Relaxed structures from a DFT study of the etch step (*Si)2(*SiH)Si(OH) + H2O(g) + H2O(g) → (*Si)2Si(OH)2 + *SiH2 + H2O(g) (H2O breaking the Si-Si dimer bond, with a second H2O as the proton's relay) on Si(100)-(2×1), with one OH and one H on each dimer, and every OH on the same side of the row

They can include metastable forms and reference structures, such as a clean host or a free molecule. Learned potentials proposed many of the starting structures, and made any amorphous part.

A slab (H28O6Si56), relaxed in r2SCAN+rVV10 with the first 32 atoms held:
90
Lattice="10.8715 0 0 0 10.8715 0 0 0 27.5" pbc="T T F"
H 0.806 0.806 6.005
H 6.239 0.804 6
H 1.912 1.912 6.005
H 7.35 1.914 6
H 3.524 3.524 6.005
H 8.957 3.522 6
H 4.63 4.63 6.005
H 10.068 4.632 6
H 0.804 6.239 6
H 6.242 6.242 6.005
H 7.348 7.348 6.005
H 1.914 7.35 6
H 3.522 8.957 6
H 8.959 8.959 6.005
H 4.632 10.068 6
H 10.066 10.066 6.005
Si 0 0 6.928
Si 5.436 0 6.928
Si 2.718 2.718 6.928
Si 8.154 2.718 6.928
Si 0 5.436 6.928
Si 5.436 5.436 6.928
Si 2.718 8.154 6.928
Si 8.154 8.154 6.928
Si 4.077 1.359 8.287
Si 9.513 1.359 8.287
Si 1.359 4.077 8.287
Si 6.795 4.077 8.287
Si 4.077 6.795 8.287
Si 9.513 6.795 8.287
Si 1.359 9.513 8.287
Si 6.795 9.513 8.287
Si 8.13 0.024 9.642
Si 5.449 2.704 9.646
Si 10.848 2.742 9.644
Si 8.176 5.414 9.643
Si 2.696 5.457 9.646
Si 0.029 8.124 9.639
Si 5.414 8.176 9.643
Si 2.74 10.851 9.642
Si 1.363 1.364 10.921
Si 4.068 4.08 10.94
Si 6.792 6.791 10.922
Si 9.518 9.507 10.904
Si 6.791 1.367 11.073
Si 9.514 4.081 11.081
Si 1.359 6.787 11.086
Si 4.076 9.512 11.077
Si 8.176 8.139 12.224
Si 0.01 10.856 12.22
Si 2.709 2.715 12.263
Si 5.442 5.433 12.256
Si 5.436 0.005 12.466
Si 8.151 2.723 12.472
Si 0.011 5.421 12.491
Si 2.726 8.145 12.478
Si 9.584 1.277 13.683
Si 4.013 1.424 13.733
Si 6.728 4.146 13.744
Si 4.147 6.723 13.746
Si 9.45 6.857 13.726
Si 6.882 9.445 13.682
Si 1.295 9.577 13.716
Si 1.416 3.988 13.77
Si 2.21 0.503 14.932
Si 5.959 7.674 14.919
Si 10.365 8.663 14.926
Si 8.652 10.376 14.921
Si 0.454 2.176 14.977
Si 4.932 3.215 14.953
Si 3.221 4.927 14.977
Si 7.656 5.946 14.951
H 2.579 0.109 16.331
H 10.734 8.306 16.333
H 5.299 2.841 16.354
H 8.021 5.597 16.356
O 10.726 2.425 16.485
O 2.831 5.328 16.535
O 5.496 8.195 16.452
O 8.131 10.778 16.45
H 2.276 8.522 16.596
H 2.77 6.299 16.748
H 8.671 0.562 16.907
H 3.763 8.169 16.894
H 6.093 8.828 16.867
O 2.839 7.897 17.064
H 0.493 2.789 17.151
H 2.123 4.195 17.629
O 1.66 3.48 18.118
H 2.348 2.94 18.514

A slab (H28O6Si56), relaxed in r2SCAN+rVV10 with the first 32 atoms held:
90
Lattice="10.8715 0 0 0 10.8715 0 0 0 27.5" pbc="T T F"
H 0.806 0.806 6.005
H 6.239 0.804 6
H 1.912 1.912 6.005
H 7.35 1.914 6
H 3.524 3.524 6.005
H 8.957 3.522 6
H 4.63 4.63 6.005
H 10.068 4.632 6
H 0.804 6.239 6
H 6.242 6.242 6.005
H 7.348 7.348 6.005
H 1.914 7.35 6
H 3.522 8.957 6
H 8.959 8.959 6.005
H 4.632 10.068 6
H 10.066 10.066 6.005
Si 0 0 6.928
Si 5.436 0 6.928
Si 2.718 2.718 6.928
Si 8.154 2.718 6.928
Si 0 5.436 6.928
Si 5.436 5.436 6.928
Si 2.718 8.154 6.928
Si 8.154 8.154 6.928
Si 4.077 1.359 8.287
Si 9.513 1.359 8.287
Si 1.359 4.077 8.287
Si 6.795 4.077 8.287
Si 4.077 6.795 8.287
Si 9.513 6.795 8.287
Si 1.359 9.513 8.287
Si 6.795 9.513 8.287
Si 8.13 0.023 9.643
Si 5.452 2.704 9.645
Si 10.849 2.741 9.645
Si 8.176 5.412 9.642
Si 2.696 5.458 9.646
Si 0.028 8.126 9.64
Si 5.413 8.176 9.644
Si 2.737 10.851 9.642
Si 1.36 1.361 10.924
Si 4.071 4.081 10.936
Si 6.792 6.79 10.919
Si 9.52 9.509 10.908
Si 6.791 1.367 11.073
Si 9.515 4.08 11.081
Si 1.36 6.79 11.086
Si 4.071 9.512 11.076
Si 8.181 8.131 12.222
Si 0.007 10.857 12.233
Si 2.716 2.713 12.256
Si 5.44 5.438 12.255
Si 5.428 0.009 12.464
Si 8.157 2.716 12.473
Si 0.01 5.423 12.489
Si 2.722 8.15 12.483
Si 9.589 1.282 13.706
Si 4.002 1.421 13.739
Si 6.728 4.139 13.732
Si 4.144 6.727 13.749
Si 9.458 6.855 13.734
Si 6.88 9.445 13.664
Si 1.295 9.58 13.729
Si 1.418 3.987 13.751
Si 4.934 3.219 14.945
Si 7.649 5.944 14.929
Si 5.967 7.678 14.907
Si 10.363 8.665 14.932
Si 8.642 10.366 14.916
Si 2.207 0.497 14.956
Si 0.479 2.193 14.986
Si 3.211 4.92 14.962
H 2.586 0.109 16.348
H 10.714 8.317 16.346
H 5.305 2.86 16.35
H 7.974 5.607 16.354
O 8.069 10.721 16.444
O 10.862 2.519 16.524
O 2.712 5.305 16.496
O 5.597 8.174 16.477
O 0.036 5.203 16.633
H 10.775 3.477 16.725
H 0.993 5.393 16.736
H 6.094 8.942 16.782
H 8.609 0.456 16.962
H 3.431 5.586 17.122
H 10.429 5.922 17.053
H 5.106 6.889 17.579
O 4.732 6.095 18.011
H 5.457 5.469 18.086

A slab (H28O6Si56), relaxed in r2SCAN+rVV10 with the first 32 atoms held:
90
Lattice="10.8715 0 0 0 10.8715 0 0 0 27.5" pbc="T T F"
H 0.806 0.806 6.005
H 6.239 0.804 6
H 1.912 1.912 6.005
H 7.35 1.914 6
H 3.524 3.524 6.005
H 8.957 3.522 6
H 4.63 4.63 6.005
H 10.068 4.632 6
H 0.804 6.239 6
H 6.242 6.242 6.005
H 7.348 7.348 6.005
H 1.914 7.35 6
H 3.522 8.957 6
H 8.959 8.959 6.005
H 4.632 10.068 6
H 10.066 10.066 6.005
Si 0 0 6.928
Si 5.436 0 6.928
Si 2.718 2.718 6.928
Si 8.154 2.718 6.928
Si 0 5.436 6.928
Si 5.436 5.436 6.928
Si 2.718 8.154 6.928
Si 8.154 8.154 6.928
Si 4.077 1.359 8.287
Si 9.513 1.359 8.287
Si 1.359 4.077 8.287
Si 6.795 4.077 8.287
Si 4.077 6.795 8.287
Si 9.513 6.795 8.287
Si 1.359 9.513 8.287
Si 6.795 9.513 8.287
Si 8.129 0.023 9.641
Si 5.446 2.705 9.647
Si 10.85 2.741 9.643
Si 8.176 5.414 9.643
Si 2.696 5.457 9.648
Si 0.03 8.122 9.638
Si 5.413 8.176 9.643
Si 2.741 10.852 9.643
Si 1.365 1.365 10.923
Si 4.064 4.08 10.945
Si 6.791 6.791 10.92
Si 9.518 9.504 10.901
Si 6.787 1.365 11.07
Si 9.518 4.082 11.078
Si 1.363 6.79 11.089
Si 4.074 9.51 11.078
Si 8.175 8.138 12.222
Si 0.018 10.844 12.213
Si 2.707 2.716 12.275
Si 5.441 5.437 12.257
Si 5.43 0.006 12.467
Si 8.156 2.717 12.459
Si 0.013 5.425 12.492
Si 2.726 8.149 12.487
Si 9.588 1.267 13.66
Si 4.003 1.416 13.743
Si 6.737 4.138 13.727
Si 9.457 6.865 13.726
Si 6.883 9.45 13.679
Si 1.295 9.58 13.726
Si 1.405 3.989 13.786
Si 4.147 6.723 13.755
Si 4.944 3.212 14.936
Si 7.66 5.939 14.929
Si 5.974 7.672 14.911
Si 10.369 8.665 14.937
Si 8.657 10.379 14.914
Si 2.2 0.503 14.953
Si 0.433 2.172 14.979
Si 3.223 4.914 14.973
H 2.573 0.111 16.346
H 5.317 2.86 16.343
H 8.005 5.596 16.346
H 10.727 8.303 16.342
O 8.136 10.809 16.437
O 10.633 2.415 16.458
O 2.805 5.291 16.537
O 5.598 8.163 16.482
H 6.092 8.931 16.792
H 8.675 0.613 16.867
H 0.19 3.045 17.095
H 3.581 5.546 17.102
H 1.572 4.632 17.547
H 5.246 6.817 17.562
H 5.694 5.372 17.886
O 4.942 5.969 17.947
O 0.88 4.175 18.076
H 1.34 3.814 18.837

A slab (H28O6Si56), relaxed in r2SCAN+rVV10 with the first 32 atoms held:
90
Lattice="10.8715 0 0 0 10.8715 0 0 0 27.5" pbc="T T F"
H 0.806 0.806 6.005
H 6.239 0.804 6
H 1.912 1.912 6.005
H 7.35 1.914 6
H 3.524 3.524 6.005
H 8.957 3.522 6
H 4.63 4.63 6.005
H 10.068 4.632 6
H 0.804 6.239 6
H 6.242 6.242 6.005
H 7.348 7.348 6.005
H 1.914 7.35 6
H 3.522 8.957 6
H 8.959 8.959 6.005
H 4.632 10.068 6
H 10.066 10.066 6.005
Si 0 0 6.928
Si 5.436 0 6.928
Si 2.718 2.718 6.928
Si 8.154 2.718 6.928
Si 0 5.436 6.928
Si 5.436 5.436 6.928
Si 2.718 8.154 6.928
Si 8.154 8.154 6.928
Si 4.077 1.359 8.287
Si 9.513 1.359 8.287
Si 1.359 4.077 8.287
Si 6.795 4.077 8.287
Si 4.077 6.795 8.287
Si 9.513 6.795 8.287
Si 1.359 9.513 8.287
Si 6.795 9.513 8.287
Si 8.129 0.022 9.642
Si 5.452 2.693 9.644
Si 10.85 2.742 9.644
Si 8.181 5.417 9.643
Si 2.695 5.456 9.643
Si 0.018 8.127 9.642
Si 5.414 8.178 9.643
Si 2.742 10.857 9.644
Si 1.365 1.369 10.925
Si 4.065 4.068 10.926
Si 6.803 6.802 10.919
Si 9.504 9.505 10.918
Si 6.791 1.357 11.078
Si 9.518 4.083 11.082
Si 1.353 6.786 11.078
Si 4.082 9.521 11.077
Si 5.462 5.411 12.215
Si 0.017 10.85 12.214
Si 2.707 2.726 12.275
Si 8.152 8.155 12.262
Si 8.158 2.714 12.463
Si 0.008 5.428 12.498
Si 2.72 8.152 12.454
Si 5.442 10.869 12.49
Si 9.592 1.269 13.669
Si 4.012 1.429 13.737
Si 6.736 4.137 13.725
Si 4.16 6.712 13.66
Si 9.448 6.864 13.736
Si 1.293 9.566 13.714
Si 1.41 4 13.794
Si 6.862 9.445 13.765
Si 2.203 0.499 14.916
Si 4.938 3.228 14.945
Si 3.245 4.96 14.931
Si 7.653 5.933 14.94
Si 5.914 7.617 14.931
Si 10.372 8.661 14.942
Si 0.446 2.175 14.982
Si 8.673 10.392 14.95
H 2.567 0.073 16.311
H 8.001 5.571 16.347
H 10.755 8.299 16.341
H 5.303 2.874 16.35
O 8.244 0 16.481
O 10.715 2.422 16.488
O 2.865 5.494 16.477
O 5.296 7.914 16.459
H 8.795 0.704 16.848
H 3.433 6.205 16.802
H 0.481 2.84 17.134
H 5.883 8.369 17.07
H 2.082 4.27 17.623
H 3.538 0.999 17.658
O 1.66 3.505 18.049
H 2.379 2.876 18.24
O 3.612 1.546 18.45
H 3.406 0.953 19.178

A slab (H26O5Si56), relaxed in r2SCAN+rVV10 with the first 32 atoms held:
87
Lattice="10.8715 0 0 0 10.8715 0 0 0 27.5" pbc="T T F"
H 0.806 0.806 6.005
H 6.239 0.804 6
H 1.912 1.912 6.005
H 7.35 1.914 6
H 3.524 3.524 6.005
H 8.957 3.522 6
H 4.63 4.63 6.005
H 10.068 4.632 6
H 0.804 6.239 6
H 6.242 6.242 6.005
H 7.348 7.348 6.005
H 1.914 7.35 6
H 3.522 8.957 6
H 8.959 8.959 6.005
H 4.632 10.068 6
H 10.066 10.066 6.005
Si 0 0 6.928
Si 5.436 0 6.928
Si 2.718 2.718 6.928
Si 8.154 2.718 6.928
Si 0 5.436 6.928
Si 5.436 5.436 6.928
Si 2.718 8.154 6.928
Si 8.154 8.154 6.928
Si 4.077 1.359 8.287
Si 9.513 1.359 8.287
Si 1.359 4.077 8.287
Si 6.795 4.077 8.287
Si 4.077 6.795 8.287
Si 9.513 6.795 8.287
Si 1.359 9.513 8.287
Si 6.795 9.513 8.287
Si 8.131 0.024 9.642
Si 5.457 2.698 9.646
Si 10.87 2.732 9.643
Si 8.159 5.419 9.639
Si 2.694 5.461 9.645
Si 0.024 8.133 9.643
Si 5.419 8.158 9.643
Si 2.731 10.863 9.644
Si 4.075 4.081 10.927
Si 9.516 9.518 10.918
Si 1.384 1.38 10.966
Si 9.515 4.079 11.031
Si 6.77 6.766 10.957
Si 4.069 9.505 11.04
Si 6.796 1.361 11.079
Si 1.361 6.798 11.083
Si 8.157 8.142 12.225
Si 0.009 10.87 12.25
Si 2.762 2.749 12.306
Si 5.405 5.396 12.308
Si 8.187 2.733 12.44
Si 10.846 5.426 12.44
Si 5.416 10.847 12.435
Si 2.731 8.17 12.464
Si 9.568 1.286 13.724
Si 4.039 1.391 13.743
Si 1.373 4.012 13.721
Si 6.774 4.123 13.733
Si 9.446 6.864 13.71
Si 6.855 9.435 13.684
Si 1.296 9.578 13.728
Si 4.138 6.755 13.752
Si 2.221 0.494 14.945
Si 0.489 2.19 14.949
Si 7.665 5.944 14.937
Si 10.356 8.67 14.912
Si 8.636 10.345 14.916
Si 5.645 2.525 15.033
Si 2.629 5.489 15.041
Si 5.953 7.668 14.957
H 6.687 1.495 15.307
O 1.677 6.682 15.677
H 0.945 6.423 16.244
O 3.248 4.574 16.27
H 8.043 5.591 16.341
H 2.565 0.133 16.354
H 5.192 2.997 16.364
H 10.624 8.366 16.35
O 10.859 2.548 16.502
O 5.515 8.101 16.501
O 8.141 10.626 16.487
H 3.892 4.996 16.846
H 6.076 8.767 16.912
H 8.673 0.38 16.989
H 0.681 2.87 17.085

A slab (H26O5Si56), relaxed in r2SCAN+rVV10 with the first 32 atoms held:
87
Lattice="10.8715 0 0 0 10.8715 0 0 0 27.5" pbc="T T F"
H 0.806 0.806 6.005
H 6.239 0.804 6
H 1.912 1.912 6.005
H 7.35 1.914 6
H 3.524 3.524 6.005
H 8.957 3.522 6
H 4.63 4.63 6.005
H 10.068 4.632 6
H 0.804 6.239 6
H 6.242 6.242 6.005
H 7.348 7.348 6.005
H 1.914 7.35 6
H 3.522 8.957 6
H 8.959 8.959 6.005
H 4.632 10.068 6
H 10.066 10.066 6.005
Si 0 0 6.928
Si 5.436 0 6.928
Si 2.718 2.718 6.928
Si 8.154 2.718 6.928
Si 0 5.436 6.928
Si 5.436 5.436 6.928
Si 2.718 8.154 6.928
Si 8.154 8.154 6.928
Si 4.077 1.359 8.287
Si 9.513 1.359 8.287
Si 1.359 4.077 8.287
Si 6.795 4.077 8.287
Si 4.077 6.795 8.287
Si 9.513 6.795 8.287
Si 1.359 9.513 8.287
Si 6.795 9.513 8.287
Si 8.129 0.026 9.645
Si 5.458 2.699 9.646
Si 10.869 2.732 9.644
Si 8.16 5.417 9.639
Si 2.693 5.461 9.647
Si 0.023 8.135 9.641
Si 5.422 8.154 9.643
Si 2.73 10.864 9.641
Si 4.078 4.084 10.928
Si 9.515 9.517 10.918
Si 1.383 1.378 10.965
Si 9.513 4.076 11.035
Si 6.772 6.76 10.96
Si 4.073 9.507 11.032
Si 6.795 1.366 11.083
Si 1.355 6.799 11.081
Si 8.165 8.132 12.224
Si 10.87 0.007 12.251
Si 2.766 2.745 12.299
Si 5.402 5.399 12.317
Si 10.842 5.427 12.443
Si 5.417 10.845 12.432
Si 8.183 2.739 12.452
Si 2.728 8.179 12.45
Si 9.569 1.292 13.739
Si 4.036 1.386 13.743
Si 1.383 4.017 13.707
Si 4.129 6.776 13.745
Si 9.442 6.853 13.724
Si 6.863 9.432 13.67
Si 1.291 9.582 13.718
Si 6.764 4.126 13.755
Si 2.215 0.49 14.949
Si 10.366 8.655 14.914
Si 8.64 10.331 14.915
Si 0.509 2.205 14.954
Si 5.678 2.475 15.029
Si 2.687 5.445 15.034
Si 7.648 5.954 14.956
Si 5.941 7.688 14.957
H 6.729 1.422 15.144
O 1.549 6.34 15.835
O 3.66 4.657 16.106
H 10.678 8.36 16.345
H 2.564 0.122 16.356
H 5.319 2.808 16.428
H 8.035 5.599 16.357
H 1.864 7.065 16.384
O 5.489 8.187 16.475
O 8.107 10.568 16.483
O 0.192 2.578 16.551
H 10.595 3.404 16.704
H 3.249 4.011 16.688
H 6.072 8.847 16.868
H 8.729 0.117 17.083

A slab (H26O5Si56), relaxed in r2SCAN+rVV10 with the first 32 atoms held:
87
Lattice="10.8715 0 0 0 10.8715 0 0 0 27.5" pbc="T T F"
H 0.806 0.806 6.006
H 6.239 0.804 6
H 1.912 1.912 6.006
H 7.35 1.914 6
H 3.524 3.524 6.006
H 8.957 3.522 6
H 4.63 4.63 6.006
H 10.068 4.632 6
H 0.804 6.239 6
H 6.242 6.242 6.006
H 7.348 7.348 6.006
H 1.914 7.35 6
H 3.522 8.957 6
H 8.959 8.959 6.006
H 4.632 10.068 6
H 10.066 10.066 6.006
Si 0 0 6.928
Si 5.436 0 6.928
Si 2.718 2.718 6.928
Si 8.154 2.718 6.928
Si 0 5.436 6.928
Si 5.436 5.436 6.928
Si 2.718 8.154 6.928
Si 8.154 8.154 6.928
Si 4.077 1.359 8.287
Si 9.513 1.359 8.287
Si 1.359 4.077 8.287
Si 6.795 4.077 8.287
Si 4.077 6.795 8.287
Si 9.513 6.795 8.287
Si 1.359 9.513 8.287
Si 6.795 9.513 8.287
Si 8.132 0.023 9.642
Si 5.457 2.7 9.645
Si 10.869 2.733 9.643
Si 8.158 5.421 9.64
Si 2.692 5.462 9.647
Si 0.025 8.133 9.643
Si 5.42 8.157 9.644
Si 2.732 10.862 9.645
Si 4.076 4.084 10.926
Si 9.515 9.514 10.917
Si 1.383 1.38 10.963
Si 9.517 4.084 11.031
Si 6.771 6.768 10.96
Si 4.068 9.499 11.042
Si 6.795 1.362 11.075
Si 1.359 6.798 11.086
Si 8.164 8.137 12.229
Si 0.008 10.869 12.244
Si 2.759 2.752 12.298
Si 5.4 5.403 12.311
Si 8.19 2.733 12.435
Si 10.844 5.431 12.447
Si 5.422 10.841 12.429
Si 2.731 8.162 12.472
Si 9.572 1.287 13.716
Si 4.03 1.38 13.726
Si 1.378 4.017 13.717
Si 6.786 4.137 13.724
Si 9.447 6.864 13.726
Si 6.861 9.434 13.681
Si 1.293 9.58 13.726
Si 4.131 6.745 13.773
Si 2.212 0.5 14.944
Si 0.482 2.205 14.947
Si 10.356 8.67 14.921
Si 8.64 10.35 14.912
Si 5.633 2.538 14.995
Si 7.661 5.952 14.955
Si 5.946 7.678 14.961
Si 2.613 5.479 15.082
H 6.64 1.53 15.426
O 1.458 6.499 15.676
H 2.57 0.135 16.349
H 5.117 3.064 16.297
H 4.028 4.246 16.377
O 3.225 4.777 16.438
H 8.035 5.581 16.353
H 1.725 7.056 16.414
H 10.636 8.401 16.362
O 10.829 2.563 16.487
O 5.496 8.156 16.486
O 8.13 10.647 16.474
H 6.073 8.809 16.898
H 8.681 0.371 16.992
H 0.546 3.113 17.014

A slab (H26O5Si56), relaxed in r2SCAN+rVV10 with the first 32 atoms held:
87
Lattice="10.8715 0 0 0 10.8715 0 0 0 27.5" pbc="T T F"
H 0.806 0.806 6.005
H 6.239 0.804 6
H 1.912 1.912 6.005
H 7.35 1.914 6
H 3.524 3.524 6.005
H 8.957 3.522 6
H 4.63 4.63 6.005
H 10.068 4.632 6
H 0.804 6.239 6
H 6.242 6.242 6.005
H 7.348 7.348 6.005
H 1.914 7.35 6
H 3.522 8.957 6
H 8.959 8.959 6.005
H 4.632 10.068 6
H 10.066 10.066 6.005
Si 0 0 6.928
Si 5.436 0 6.928
Si 2.718 2.718 6.928
Si 8.154 2.718 6.928
Si 0 5.436 6.928
Si 5.436 5.436 6.928
Si 2.718 8.154 6.928
Si 8.154 8.154 6.928
Si 4.077 1.359 8.287
Si 9.513 1.359 8.287
Si 1.359 4.077 8.287
Si 6.795 4.077 8.287
Si 4.077 6.795 8.287
Si 9.513 6.795 8.287
Si 1.359 9.513 8.287
Si 6.795 9.513 8.287
Si 8.129 0.025 9.643
Si -0.001 2.732 9.644
Si 5.456 2.697 9.646
Si 8.16 5.421 9.64
Si 2.693 5.461 9.646
Si 0.021 8.132 9.642
Si 5.421 8.156 9.644
Si 2.734 10.864 9.642
Si 4.072 4.079 10.927
Si 9.51 9.512 10.918
Si 1.388 1.381 10.964
Si 9.516 4.08 11.031
Si 6.774 6.767 10.962
Si 4.075 9.508 11.036
Si 6.793 1.361 11.081
Si 1.356 6.797 11.081
Si 8.157 8.141 12.24
Si 0.009 10.868 12.236
Si 2.76 2.75 12.313
Si 5.407 5.391 12.304
Si 8.184 2.737 12.438
Si 10.842 5.429 12.447
Si 5.417 10.845 12.442
Si 2.728 8.175 12.45
Si 9.573 1.283 13.703
Si 4.036 1.389 13.749
Si 1.367 4.017 13.727
Si 6.771 4.124 13.742
Si 4.131 6.757 13.729
Si 9.446 6.861 13.725
Si 6.86 9.442 13.705
Si 1.294 9.582 13.718
Si 2.211 0.499 14.945
Si 0.475 2.193 14.948
Si 7.658 5.947 14.948
Si 5.937 7.663 14.946
Si 10.363 8.664 14.918
Si 8.657 10.356 14.924
Si 5.675 2.488 15.027
Si 2.664 5.457 15.036
H 6.731 1.448 15.189
O 1.577 6.457 15.778
O 3.424 4.515 16.158
H 1.908 7.247 16.213
H 2.552 0.124 16.353
H 5.304 2.876 16.41
H 8.021 5.596 16.356
H 10.669 8.375 16.35
O 10.793 2.527 16.485
O 5.425 8.065 16.481
O 8.206 10.674 16.498
H 4.154 4.894 16.655
H 8.712 0.488 16.944
H 0.506 3.054 17.038
H 5.996 8.675 16.961
